Relaxed structures from a DFT study of these cases:
- the reaction O-H* + Ru(tmm)(CO)3 → O-Ru(CO)3(tmm·H)* (Ru(tmm)(CO)3 = tricarbonyl(trimethylenemethane)ruthenium) at a full inhibitor layer of acetylacetone (enol) (bound by Hacac + OH* → C5H7O2* + H2O; 3.6 per nm²), less one molecule per cell, on amorphous Al2O3 with 7.2 OH per nm²
- the reaction [C5H7O2]* + Ru(tmm)(CO)3 → [C5H7O2]Ru(tmm)(CO)2* + CO (Ru(tmm)(CO)3 = tricarbonyl(trimethylenemethane)ruthenium) at a full inhibitor layer of acetylacetone (enol) (bound by Hacac + OH* → C5H7O2* + H2O; 3.6 per nm²), less one molecule per cell, on amorphous Al2O3 with 7.2 OH per nm²
- the reaction Ru(tmm)(CO)3 → Ru(tmm)(CO)2* + CO (Ru(tmm)(CO)3 = tricarbonyl(trimethylenemethane)ruthenium) at a full inhibitor layer of acetylacetone (enol) (bound by Hacac + OH* → C5H7O2* + H2O; 3.6 per nm²) on amorphous Al2O3 with 7.2 OH per nm²
- tricarbonyl(trimethylenemethane)ruthenium adsorbed on a full inhibitor layer of acetylacetone (enol) (bound by Hacac + OH* → C5H7O2* + H2O; 3.6 per nm²), less one molecule per cell, on amorphous Al2O3 with 7.2 OH per nm²
- the reaction Ru(tmm)(CO)3 → Ru(tmm)(CO)2* + CO (Ru(tmm)(CO)3 = tricarbonyl(trimethylenemethane)ruthenium) at a full inhibitor layer of acetylacetone (enol) (bound by Hacac + OH* → C5H7O2* + H2O; 3.6 per nm²), less one molecule per cell, on amorphous Al2O3 with 7.2 OH per nm²
- the reaction [C5H7O2]* + Ru(tmm)(CO)3 → [C5H7O2]Ru(tmm)(CO)2* + CO (Ru(tmm)(CO)3 = tricarbonyl(trimethylenemethane)ruthenium) at a full inhibitor layer of acetylacetone (enol) (bound by Hacac + OH* → C5H7O2* + H2O; 3.6 per nm²) on amorphous Al2O3 with 7.2 OH per nm²
- tricarbonyl(trimethylenemethane)ruthenium adsorbed on a full inhibitor layer of acetylacetone (enol) (bound by Hacac + OH* → C5H7O2* + H2O; 3.6 per nm²) on amorphous Al2O3 with 7.2 OH per nm²
- the reaction O-H* + Ru(tmm)(CO)3 → O-Ru(CO)3(tmm·H)* (Ru(tmm)(CO)3 = tricarbonyl(trimethylenemethane)ruthenium) at a full inhibitor layer of acetylacetone (enol) (bound by Hacac + OH* → C5H7O2* + H2O; 3.6 per nm²) on amorphous Al2O3 with 7.2 OH per nm²

They can include metastable forms and reference structures, such as a clean host or a free molecule. Learned potentials proposed many of the starting structures, and made any amorphous part.

A slab (Al36C27H44O68Ru), relaxed in r2SCAN+rVV10 with the first 52 atoms held:
176
Lattice="10.3634 0 0 -0.0736 10.699 0 0 0 35" pbc="T T F"
H 0.559 4.656 6
H 9.607 0.713 6.199
H 5.632 10.403 6.731
O 0.467 5.129 6.829
O 9.748 10.666 6.761
H 9.216 6.821 7.071
O 5.081 10.394 7.52
H 5.85 3.325 7.611
H 1.074 0.032 7.696
O 8.667 6.339 7.703
O 9.895 2.857 7.856
O 7.309 9.059 7.923
O 7.394 1.112 8.008
O 5.21 2.731 8.013
O 2.407 3.369 8.13
Al 9.449 4.684 8.081
Al 1.776 5.05 8.104
O 2.843 6.349 8.106
Al 8.641 10.293 8.097
O 1.708 0.529 8.281
Al 1.059 2.227 8.485
Al 5.694 1.061 8.626
O 7.882 4.029 8.639
O 9.609 8.793 8.656
Al 8.473 2.212 8.85
Al 5.698 9.097 8.78
Al 8.071 7.672 8.858
O 3.776 9.044 9.201
Al 3.864 3.176 9.336
O 0.419 4.942 9.326
O 9.387 0.712 9.424
Al 3.141 7.388 9.432
O 4.031 1.361 9.509
O 6.329 7.542 9.528
Al 2.936 10.63 9.5
O 5.972 10.427 9.972
Al 6.879 4.149 10.114
O 0.801 2.328 10.245
O 5.134 4.168 10.174
Al 10.305 8.272 10.16
O 1.593 7.613 10.329
O 9.011 7.104 10.36
O 7.605 2.534 10.503
O 2.728 4.054 10.619
Al 0.226 0.58 10.739
O 4.096 6.629 10.674
Al 0.954 4.024 10.781
O 1.936 10.629 10.955
O 7.274 5.504 11.122
Al 5.875 6.843 11.183
O 9.971 9.604 11.252
Al 4.009 4.947 11.604
Al 8.881 5.947 11.72
Al 5.905 10.123 11.65
O 10.027 4.576 11.921
Al 8.032 1.827 12.088
Al 2.005 7.268 12.06
O 9.723 1.273 12.226
O 6.415 8.444 12.203
O 2.478 5.645 12.532
O 4.406 10.488 12.536
O 6.872 0.593 12.581
O 5.234 5.971 12.605
O 0.281 7.419 12.628
O 4.554 3.53 12.729
Al 2.551 10.41 12.692
Al 10.098 9.121 12.891
O 2.736 8.548 13.042
O 7.726 3.162 13.19
O 2.353 1.381 13.38
O 8.622 5.935 13.583
O 0.837 10.239 13.585
Al 6.056 3.286 13.748
Al 0.331 1.222 13.768
Al 3.535 2.568 13.821
Al 9.577 4.321 13.793
Al 7.116 8.448 13.885
O 0.376 2.981 14.037
O 8.872 8.546 14
Al 5.383 0.195 14.063
Al 2.294 5.317 14.255
Al 5.171 6.096 14.303
Al 10.015 7.005 14.384
O 5.096 1.877 14.483
H 1.211 3.261 14.51
O 0.587 5.502 14.527
O 2.739 3.757 14.802
O 3.517 6.553 14.804
O 6.519 7.109 14.836
O 6.696 9.946 14.765
O 6.037 4.651 14.861
Al 2.914 8.292 14.877
O 3.935 9.901 14.995
O 9.367 1.084 15.072
O 1.047 8.09 15.145
O 8.708 4.154 15.438
Al 7.553 5.574 15.357
H 0.621 8.874 15.536
Al 7.984 10.681 15.786
O 9.056 6.69 16.048
H 3.978 10.076 15.959
O 7.373 1.656 16.145
Al 8.991 2.575 16.163
O 9.45 9.699 16.501
O 0.409 2.59 16.742
O 3.197 8.318 16.707
H 6.668 1.811 16.778
H 0.916 5.478 16.89
H 2.822 3.382 16.978
H 1.427 10.669 16.951
O 6.796 5.685 17.107
H 1.157 7.195 17.055
H 2.973 5.787 17.224
C 9.519 6.468 17.255
O 7.09 10.151 17.434
H 4.681 6.001 17.47
C 0.607 6.356 17.468
C 9.879 10.096 17.65
H 2.841 1.855 17.831
C 3.553 7.77 17.806
C 0.98 10.192 17.826
C 0.967 2.868 17.859
C 2.454 2.881 17.877
C 3.699 6.281 17.859
H 1.436 9.205 17.911
O 3.911 10.682 17.925
O 8.492 2.913 17.991
C 7.332 5.96 18.216
C 8.69 6.264 18.336
H 0.838 6.198 18.518
C 7.645 10.329 18.56
H 1.304 0.07 18.714
C 9.034 10.429 18.701
H 2.842 3.351 18.781
H 3.614 5.908 18.88
C 3.764 8.543 18.94
C 3.776 9.975 18.934
C 0.234 3.118 19.024
C 9.205 3.087 19.031
H 9.142 6.241 19.315
H 5.816 5.071 19.438
C 6.485 5.93 19.45
H 5.864 6.832 19.456
H 9.537 0.027 19.647
H 6.136 0.566 19.606
C 6.77 10.449 19.763
H 3.864 8.04 19.896
H 6.177 9.536 19.865
H 0.761 3.3 19.951
H 0.337 8.391 19.973
H 3.853 1.013 20.213
H 7.409 3.345 20.164
C 8.475 3.221 20.337
H 7.098 5.927 20.349
C 3.571 10.645 20.283
H 1.659 7.288 20.612
H 2.529 10.509 20.589
H 7.343 10.623 20.673
C 0.69 7.744 20.767
H 8.635 2.317 20.931
H 8.863 4.057 20.922
H 8.518 8.471 21.067
H 4.187 10.194 21.063
C 10.089 7.075 21.585
C 8.903 7.829 21.851
O 0.183 0.832 22.016
C 0.231 10.434 22.324
H 1.217 5.862 22.591
H 8.178 7.438 22.554
C 0.261 6.36 22.7
Ru 0.416 8.6 22.817
C 2.278 8.677 23.249
H 9.943 5.932 23.425
O 3.401 8.682 23.467
C 10.092 8.787 24.596
O 9.653 8.866 25.649

A slab (Al36C27H44O68Ru), relaxed in r2SCAN+rVV10 with the first 52 atoms held:
176
Lattice="10.3634 0 0 -0.0736 10.699 0 0 0 35" pbc="T T F"
H 0.559 4.656 6
H 9.607 0.713 6.199
H 5.632 10.403 6.731
O 0.467 5.129 6.829
O 9.748 10.666 6.761
H 9.216 6.821 7.071
O 5.081 10.394 7.52
H 5.85 3.325 7.611
H 1.074 0.032 7.696
O 8.667 6.339 7.703
O 9.895 2.857 7.856
O 7.309 9.059 7.923
O 7.394 1.112 8.008
O 5.21 2.731 8.013
O 2.407 3.369 8.13
Al 9.449 4.684 8.081
Al 1.776 5.05 8.104
O 2.843 6.349 8.106
Al 8.641 10.293 8.097
O 1.708 0.529 8.281
Al 1.059 2.227 8.485
Al 5.694 1.061 8.626
O 7.882 4.029 8.639
O 9.609 8.793 8.656
Al 8.473 2.212 8.85
Al 5.698 9.097 8.78
Al 8.071 7.672 8.858
O 3.776 9.044 9.201
Al 3.864 3.176 9.336
O 0.419 4.942 9.326
O 9.387 0.712 9.424
Al 3.141 7.388 9.432
O 4.031 1.361 9.509
O 6.329 7.542 9.528
Al 2.936 10.63 9.5
O 5.972 10.427 9.972
Al 6.879 4.149 10.114
O 0.801 2.328 10.245
O 5.134 4.168 10.174
Al 10.305 8.272 10.16
O 1.593 7.613 10.329
O 9.011 7.104 10.36
O 7.605 2.534 10.503
O 2.728 4.054 10.619
Al 0.226 0.58 10.739
O 4.096 6.629 10.674
Al 0.954 4.024 10.781
O 1.936 10.629 10.955
O 7.274 5.504 11.122
Al 5.875 6.843 11.183
O 9.971 9.604 11.252
Al 4.009 4.947 11.604
Al 5.907 10.121 11.649
Al 8.881 5.947 11.722
O 10.026 4.577 11.921
Al 8.032 1.828 12.088
Al 2.004 7.265 12.058
O 9.722 1.273 12.223
O 6.417 8.442 12.205
O 2.476 5.643 12.533
O 4.408 10.491 12.532
O 6.871 0.594 12.579
O 5.236 5.971 12.605
O 0.28 7.415 12.627
O 4.556 3.531 12.728
Al 2.553 10.413 12.689
Al 10.1 9.119 12.892
O 2.735 8.551 13.033
O 7.726 3.163 13.189
O 2.358 1.38 13.382
O 8.624 5.933 13.59
O 0.835 10.241 13.583
Al 6.056 3.292 13.745
Al 0.326 1.223 13.767
Al 3.539 2.567 13.822
Al 9.575 4.319 13.797
Al 7.117 8.446 13.888
O 0.381 2.983 14.025
O 8.875 8.541 14.002
Al 5.395 0.2 14.056
Al 2.293 5.316 14.259
Al 5.173 6.098 14.302
Al 10.017 7.002 14.386
O 5.105 1.88 14.481
H 1.211 3.259 14.506
O 0.588 5.5 14.538
O 2.746 3.757 14.802
O 3.518 6.555 14.796
O 6.521 7.108 14.844
O 6.705 9.95 14.76
O 6.037 4.653 14.864
Al 2.918 8.295 14.863
O 3.947 9.901 14.984
O 9.357 1.095 15.065
O 1.05 8.091 15.135
O 8.703 4.145 15.442
Al 7.552 5.569 15.37
H 0.624 8.876 15.527
Al 7.998 10.663 15.794
H 3.997 10.067 15.95
O 9.059 6.687 16.062
O 7.387 1.622 16.207
Al 8.986 2.571 16.174
O 9.486 9.706 16.475
O 0.42 2.607 16.722
O 3.199 8.322 16.687
H 6.699 1.761 16.861
H 1.477 10.569 16.946
H 2.837 3.333 16.957
H 1.156 7.191 16.997
H 0.884 5.469 17.059
O 6.812 5.664 17.124
H 2.969 5.774 17.183
C 9.505 6.527 17.281
H 4.68 5.997 17.407
O 7.114 10.047 17.419
C 0.593 6.423 17.513
C 9.904 10.06 17.644
H 2.877 1.777 17.761
C 0.997 2.778 17.846
C 2.484 2.799 17.843
C 3.701 6.268 17.811
C 3.548 7.757 17.778
C 1.002 10.154 17.835
O 3.955 10.658 17.927
O 8.528 2.914 18.009
H 1.436 9.169 18.009
C 7.324 5.988 18.232
C 8.663 6.361 18.361
H 0.825 6.406 18.577
C 7.668 10.146 18.557
H 1.309 0.078 18.696
C 9.048 10.314 18.706
H 2.883 3.233 18.76
H 3.638 5.89 18.83
C 3.75 8.515 18.923
C 3.799 9.945 18.929
C 0.279 2.906 19.045
C 9.251 2.927 19.058
H 9.1 6.408 19.349
H 5.758 6.761 19.423
H 5.883 5.003 19.466
C 6.464 5.926 19.457
H 6.17 9.199 19.721
H 9.47 10.518 19.679
H 6.201 0.248 19.764
C 6.802 10.088 19.77
H 3.836 7.995 19.869
H 0.82 2.954 19.979
H 4.072 0.941 20.248
H 2.003 4.979 20.217
C 3.617 10.619 20.281
H 7.772 2.164 20.373
C 8.512 2.967 20.364
H 7.963 3.907 20.447
H 7.054 6.02 20.367
H 2.546 10.665 20.504
O 0.779 8.474 20.744
H 7.386 10.083 20.689
H 3.651 4.649 20.963
C 2.605 4.893 21.112
H 4.094 10.063 21.09
H 9.178 2.861 21.219
C 1.379 7.778 21.424
H 0.007 5.082 21.638
C 1.975 4.5 22.333
O 5.101 7.667 22.41
C 0.646 4.998 22.51
C 4.027 7.275 22.493
Ru 2.265 6.542 22.59
H 3.856 4.306 23.394
C 2.809 4.561 23.493
H 0.144 4.831 23.455
C 1.74 7.397 24.219
H 2.365 4.387 24.465
O 1.415 7.869 25.209

A slab (Al36C20H38O65), relaxed in r2SCAN+rVV10 with the first 52 atoms held:
159
Lattice="10.3634 0 0 -0.0736 10.699 0 0 0 30" pbc="T T F"
H 0.559 4.656 6
H 9.607 0.713 6.199
H 5.632 10.403 6.731
O 0.467 5.129 6.829
O 9.748 10.666 6.761
H 9.216 6.821 7.071
O 5.081 10.394 7.52
H 5.85 3.325 7.611
H 1.074 0.032 7.696
O 8.667 6.339 7.703
O 9.895 2.857 7.856
O 7.309 9.059 7.923
O 7.394 1.112 8.008
O 5.21 2.731 8.013
O 2.407 3.369 8.13
Al 9.449 4.684 8.081
Al 1.776 5.05 8.104
O 2.843 6.349 8.106
Al 8.641 10.293 8.097
O 1.708 0.529 8.281
Al 1.059 2.227 8.485
Al 5.694 1.061 8.626
O 7.882 4.029 8.639
O 9.609 8.793 8.656
Al 8.473 2.212 8.85
Al 5.698 9.097 8.78
Al 8.071 7.672 8.858
O 3.776 9.044 9.201
Al 3.864 3.176 9.336
O 0.419 4.942 9.326
O 9.387 0.712 9.424
Al 3.141 7.388 9.432
O 4.031 1.361 9.509
O 6.329 7.542 9.528
Al 2.936 10.63 9.5
O 5.972 10.427 9.972
Al 6.879 4.149 10.114
O 0.801 2.328 10.245
O 5.134 4.168 10.174
Al 10.305 8.272 10.16
O 1.593 7.613 10.329
O 9.011 7.104 10.36
O 7.605 2.534 10.503
O 2.728 4.054 10.619
Al 0.226 0.58 10.739
O 4.096 6.629 10.674
Al 0.954 4.024 10.781
O 1.936 10.629 10.955
O 7.274 5.504 11.122
Al 5.875 6.843 11.183
O 9.971 9.604 11.252
Al 4.009 4.947 11.604
Al 5.905 10.121 11.649
Al 8.881 5.947 11.723
O 10.029 4.578 11.923
Al 8.032 1.827 12.089
Al 2.004 7.267 12.06
O 9.723 1.275 12.222
O 6.417 8.443 12.203
O 2.476 5.644 12.534
O 4.407 10.489 12.534
O 6.87 0.594 12.579
O 5.235 5.971 12.605
O 0.281 7.418 12.631
O 4.554 3.53 12.726
Al 2.552 10.41 12.69
Al 10.098 9.12 12.892
O 2.737 8.549 13.039
O 7.724 3.162 13.188
O 2.356 1.381 13.378
O 8.625 5.936 13.588
O 0.837 10.24 13.582
Al 6.055 3.288 13.744
Al 0.33 1.224 13.764
Al 3.537 2.567 13.818
Al 9.582 4.323 13.799
Al 7.117 8.445 13.887
O 0.38 2.983 14.033
O 8.874 8.546 14.005
Al 5.393 0.198 14.058
Al 2.293 5.317 14.258
Al 5.172 6.096 14.303
Al 10.017 7.006 14.391
O 5.1 1.879 14.481
H 1.217 3.26 14.505
O 0.589 5.504 14.544
O 2.741 3.756 14.798
O 3.518 6.553 14.8
O 6.52 7.107 14.84
O 6.702 9.947 14.76
O 6.037 4.651 14.859
Al 2.919 8.293 14.872
O 3.944 9.9 14.99
O 9.357 1.088 15.054
O 1.051 8.095 15.141
O 8.707 4.149 15.439
Al 7.551 5.569 15.364
H 0.625 8.881 15.53
Al 7.997 10.666 15.786
H 3.995 10.064 15.956
O 9.048 6.695 16.06
O 7.385 1.632 16.181
Al 8.99 2.568 16.161
O 9.489 9.715 16.488
O 0.411 2.568 16.733
O 3.207 8.321 16.7
H 6.694 1.778 16.831
H 1.475 10.607 16.941
H 2.832 3.358 16.951
H 0.89 5.536 17.05
H 1.122 7.262 17.037
O 6.795 5.66 17.113
H 2.936 5.78 17.182
C 9.486 6.543 17.284
H 4.643 5.977 17.449
O 7.117 10.079 17.416
C 0.572 6.469 17.529
C 9.905 10.098 17.648
H 2.845 1.829 17.803
C 0.978 2.858 17.841
C 3.658 6.26 17.832
C 3.525 7.751 17.798
C 1.002 10.206 17.839
C 2.466 2.858 17.852
O 8.505 2.927 17.99
H 1.444 9.228 18.031
O 3.936 10.653 17.967
C 7.302 5.983 18.223
C 8.639 6.359 18.358
H 0.796 6.421 18.592
C 7.665 10.227 18.552
H 1.307 0.153 18.684
C 9.046 10.383 18.701
H 2.862 3.325 18.754
H 3.559 5.874 18.846
C 3.713 8.503 18.95
C 0.254 3.128 19.007
C 9.224 3.095 19.025
C 3.769 9.934 18.962
H 9.073 6.396 19.346
H 5.801 5.039 19.421
C 6.437 5.923 19.443
H 5.782 6.8 19.436
H 6.175 0.397 19.679
H 9.465 10.634 19.665
H 6.161 9.347 19.752
C 6.782 10.246 19.754
H 0.791 3.319 19.927
H 3.769 7.983 19.899
H 7.436 3.351 20.168
H 3.914 0.95 20.266
C 8.501 3.214 20.337
C 3.576 10.594 20.319
H 7.032 5.944 20.354
H 2.522 10.511 20.606
H 7.352 10.307 20.68
H 8.647 2.294 20.911
H 8.896 4.035 20.936
H 4.158 10.1 21.1

A slab (Al36C27H44O68Ru), relaxed in r2SCAN+rVV10 with the first 52 atoms held:
176
Lattice="10.3634 0 0 -0.0736 10.699 0 0 0 35" pbc="T T F"
H 0.559 4.656 6
H 9.607 0.713 6.199
H 5.632 10.403 6.731
O 0.467 5.129 6.829
O 9.748 10.666 6.761
H 9.216 6.821 7.071
O 5.081 10.394 7.52
H 5.85 3.325 7.611
H 1.074 0.032 7.696
O 8.667 6.339 7.703
O 9.895 2.857 7.856
O 7.309 9.059 7.923
O 7.394 1.112 8.008
O 5.21 2.731 8.013
O 2.407 3.369 8.13
Al 9.449 4.684 8.081
Al 1.776 5.05 8.104
O 2.843 6.349 8.106
Al 8.641 10.293 8.097
O 1.708 0.529 8.281
Al 1.059 2.227 8.485
Al 5.694 1.061 8.626
O 7.882 4.029 8.639
O 9.609 8.793 8.656
Al 8.473 2.212 8.85
Al 5.698 9.097 8.78
Al 8.071 7.672 8.858
O 3.776 9.044 9.201
Al 3.864 3.176 9.336
O 0.419 4.942 9.326
O 9.387 0.712 9.424
Al 3.141 7.388 9.432
O 4.031 1.361 9.509
O 6.329 7.542 9.528
Al 2.936 10.63 9.5
O 5.972 10.427 9.972
Al 6.879 4.149 10.114
O 0.801 2.328 10.245
O 5.134 4.168 10.174
Al 10.305 8.272 10.16
O 1.593 7.613 10.329
O 9.011 7.104 10.36
O 7.605 2.534 10.503
O 2.728 4.054 10.619
Al 0.226 0.58 10.739
O 4.096 6.629 10.674
Al 0.954 4.024 10.781
O 1.936 10.629 10.955
O 7.274 5.504 11.122
Al 5.875 6.843 11.183
O 9.971 9.604 11.252
Al 4.009 4.947 11.604
Al 5.921 10.149 11.646
Al 8.912 5.91 11.756
O 10.039 4.531 11.966
Al 8.066 1.856 12.108
Al 1.962 7.234 12.058
O 9.765 1.331 12.175
O 6.39 8.46 12.195
O 4.387 10.496 12.488
O 6.881 0.634 12.563
O 2.447 5.622 12.555
O 5.23 5.974 12.607
O 0.215 7.375 12.618
O 4.569 3.55 12.736
Al 2.546 10.369 12.656
Al 10.009 9.119 12.886
O 2.771 8.494 12.996
O 2.292 1.38 13.32
O 7.787 3.137 13.343
O 0.893 10.148 13.517
Al 0.321 1.154 13.721
Al 3.481 2.572 13.748
O 8.583 5.832 13.7
Al 6.05 3.283 13.801
Al 7.048 8.465 13.881
Al 5.255 0.184 14.043
Al 9.443 4.191 14.043
O 8.801 8.472 13.964
Al 2.229 5.278 14.28
Al 5.131 6.078 14.299
O 5.023 1.869 14.435
O 0.239 2.843 14.358
Al 9.983 6.97 14.392
H 1.138 3.181 14.641
O 0.534 5.457 14.64
O 9.339 0.52 14.669
O 6.551 9.958 14.747
O 2.686 3.707 14.78
O 3.48 6.508 14.824
O 6.436 7.143 14.84
Al 2.894 8.243 14.822
O 6.029 4.667 14.902
H 0.808 9.033 14.882
O 3.799 9.947 14.925
O 1.039 8.095 15.057
Al 7.498 5.684 15.436
Al 7.955 0.188 15.518
O 8.619 4.289 15.848
H 3.789 10.14 15.887
O 7.038 1.61 16.139
O 9.011 6.883 16.058
H 1.736 0.063 16.295
H 4.658 2.565 16.527
H -0.051 10.301 16.54
O 3.131 8.418 16.637
C 0.868 0.132 16.953
H 1.097 6.708 17.027
O 8.12 10.039 17.105
C 0.546 1.562 17.21
O 9.681 1.933 17.189
O 6.713 5.909 17.152
C 6.389 1.623 17.251
H 5.768 3.648 17.338
H 2.864 5.862 17.308
H 4.584 6.174 17.28
C 9.403 6.961 17.3
C 5.329 2.648 17.383
Al 9.047 3.622 17.432
H 0.647 8.353 17.358
C 1.596 2.376 17.631
C 0.433 7.323 17.624
H 2.565 1.906 17.741
C 3.658 6.417 17.805
C 3.434 7.887 17.752
O 3.778 0.09 17.857
H 1.11 10.374 17.894
O 0.289 4.293 18.043
C 1.359 3.602 18.222
C 7.219 6.339 18.228
C 7.572 10.43 18.203
C 6.699 0.741 18.289
H 4.767 2.501 18.295
C 8.554 6.72 18.352
H 0.626 7.164 18.682
H 3.756 6.091 18.831
O 8.092 3.618 18.898
H 3.348 3.908 18.946
C 3.551 8.664 18.897
C 3.589 10.088 18.875
H 6.209 0.901 19.235
H 5.706 7.404 19.235
C 2.322 4.071 19.266
H 8.931 6.919 19.339
H 9.039 9.39 19.333
C 6.339 6.528 19.414
C 8.007 9.717 19.443
H 2.164 5.111 19.524
H 6.095 3.62 19.6
H 5.687 5.676 19.556
H 7.39 8.831 19.592
H 3.613 8.164 19.856
O 0.281 0.876 20.115
H 3.274 1.109 20.1
C 3.598 0.076 20.231
C 9.996 1.815 20.197
H 2.159 3.464 20.165
H 6.933 6.706 20.308
H 7.911 10.353 20.32
H 5.056 2.458 20.455
C 5.629 3.376 20.562
C 9.977 4.842 20.647
H 4.591 0.076 20.694
Ru 8.908 3.271 20.809
O 0.212 5.8 20.826
H 4.953 4.175 20.867
H 2.847 10.261 20.914
H 6.818 1.104 21.23
C 6.717 3.206 21.564
C 7.268 1.928 21.766
H 6.959 5.315 21.803
C 7.347 4.35 22.099
C 9.735 3.001 22.466
H 7.725 1.657 22.709
H 7.788 4.327 23.087
O 10.304 2.841 23.45

A slab (Al36C27H44O68Ru), relaxed in r2SCAN+rVV10 with the first 52 atoms held:
176
Lattice="10.3634 0 0 -0.0736 10.699 0 0 0 35" pbc="T T F"
H 0.559 4.656 6
H 9.607 0.713 6.199
H 5.632 10.403 6.731
O 0.467 5.129 6.829
O 9.748 10.666 6.761
H 9.216 6.821 7.071
O 5.081 10.394 7.52
H 5.85 3.325 7.611
H 1.074 0.032 7.696
O 8.667 6.339 7.703
O 9.895 2.857 7.856
O 7.309 9.059 7.923
O 7.394 1.112 8.008
O 5.21 2.731 8.013
O 2.407 3.369 8.13
Al 9.449 4.684 8.081
Al 1.776 5.05 8.104
O 2.843 6.349 8.106
Al 8.641 10.293 8.097
O 1.708 0.529 8.281
Al 1.059 2.227 8.485
Al 5.694 1.061 8.626
O 7.882 4.029 8.639
O 9.609 8.793 8.656
Al 8.473 2.212 8.85
Al 5.698 9.097 8.78
Al 8.071 7.672 8.858
O 3.776 9.044 9.201
Al 3.864 3.176 9.336
O 0.419 4.942 9.326
O 9.387 0.712 9.424
Al 3.141 7.388 9.432
O 4.031 1.361 9.509
O 6.329 7.542 9.528
Al 2.936 10.63 9.5
O 5.972 10.427 9.972
Al 6.879 4.149 10.114
O 0.801 2.328 10.245
O 5.134 4.168 10.174
Al 10.305 8.272 10.16
O 1.593 7.613 10.329
O 9.011 7.104 10.36
O 7.605 2.534 10.503
O 2.728 4.054 10.619
Al 0.226 0.58 10.739
O 4.096 6.629 10.674
Al 0.954 4.024 10.781
O 1.936 10.629 10.955
O 7.274 5.504 11.122
Al 5.875 6.843 11.183
O 9.971 9.604 11.252
Al 4.009 4.947 11.604
Al 5.919 10.146 11.645
Al 8.912 5.911 11.756
O 10.039 4.531 11.966
Al 8.064 1.855 12.11
Al 1.962 7.235 12.058
O 9.763 1.332 12.172
O 6.391 8.461 12.196
O 4.386 10.496 12.485
O 6.871 0.637 12.568
O 2.447 5.622 12.555
O 5.23 5.974 12.607
O 0.216 7.376 12.618
O 4.569 3.549 12.735
Al 2.546 10.37 12.657
Al 10.011 9.119 12.887
O 2.772 8.494 12.996
O 2.293 1.381 13.318
O 7.786 3.137 13.342
O 0.895 10.149 13.515
Al 0.321 1.154 13.716
Al 3.482 2.572 13.748
O 8.584 5.832 13.7
Al 6.05 3.285 13.8
Al 7.051 8.466 13.884
Al 5.266 0.189 14.035
Al 9.444 4.192 14.042
O 8.803 8.471 13.966
Al 2.229 5.279 14.28
Al 5.131 6.08 14.299
O 5.025 1.871 14.435
O 0.24 2.843 14.355
Al 9.982 6.97 14.394
H 1.139 3.181 14.637
O 0.534 5.458 14.641
O 9.335 0.518 14.657
O 2.686 3.708 14.779
O 3.48 6.51 14.824
O 6.437 7.143 14.839
Al 2.897 8.245 14.822
O 6.554 9.959 14.75
O 6.029 4.668 14.9
H 0.806 9.032 14.892
O 3.805 9.949 14.92
O 1.04 8.094 15.06
Al 7.499 5.683 15.435
Al 7.96 0.19 15.52
O 8.621 4.289 15.847
H 3.797 10.138 15.882
O 7.043 1.61 16.144
O 9.007 6.883 16.06
H 1.732 0.105 16.207
H 4.657 2.553 16.529
H -0.033 10.308 16.518
O 3.139 8.423 16.639
C 0.893 0.146 16.905
H 1.092 6.729 17.034
O 6.707 5.901 17.148
O 8.134 10.041 17.105
C 0.561 1.567 17.196
O 9.695 1.935 17.168
C 6.389 1.615 17.253
H 5.766 3.639 17.337
H 2.845 5.859 17.299
H 4.567 6.161 17.274
C 9.394 6.958 17.304
C 5.327 2.638 17.385
Al 9.055 3.619 17.429
H 0.622 8.368 17.373
C 1.603 2.375 17.644
C 0.419 7.334 17.632
H 2.571 1.904 17.762
C 3.642 6.408 17.798
C 3.427 7.88 17.753
H 1.189 10.379 17.821
O 3.772 0.086 17.903
O 0.296 4.294 18.046
C 1.363 3.6 18.235
C 7.211 6.323 18.227
C 7.572 10.42 18.2
C 6.694 0.725 18.286
H 4.766 2.493 18.297
C 8.545 6.705 18.353
H 0.613 7.171 18.69
H 3.737 6.078 18.823
O 8.099 3.603 18.893
C 3.539 8.644 18.908
C 3.582 10.068 18.91
H 3.348 3.895 18.971
H 6.193 0.873 19.229
H 5.694 7.379 19.238
C 2.321 4.064 19.287
H 8.922 6.897 19.343
H 9.02 9.35 19.329
C 6.328 6.503 19.412
C 7.994 9.695 19.439
H 2.167 5.104 19.546
H 5.675 5.649 19.544
H 6.102 3.6 19.603
H 7.359 8.823 19.587
H 3.595 8.129 19.86
O 0.268 0.835 20.086
H 3.244 1.06 20.164
C 9.994 1.78 20.177
H 2.151 3.455 20.183
C 3.6 0.036 20.275
H 6.918 6.673 20.31
H 7.911 10.332 20.317
H 5.063 2.437 20.456
C 5.639 3.352 20.565
C 9.979 4.818 20.646
H 4.602 0.061 20.715
Ru 8.918 3.242 20.802
O 0.204 5.782 20.826
H 4.966 4.152 20.876
H 2.88 10.195 20.968
H 6.822 1.076 21.225
C 6.729 3.177 21.564
C 7.276 1.897 21.762
H 6.976 5.285 21.805
C 7.365 4.319 22.097
C 9.756 2.966 22.451
H 7.74 1.624 22.701
H 7.807 4.294 23.085
O 10.327 2.804 23.434
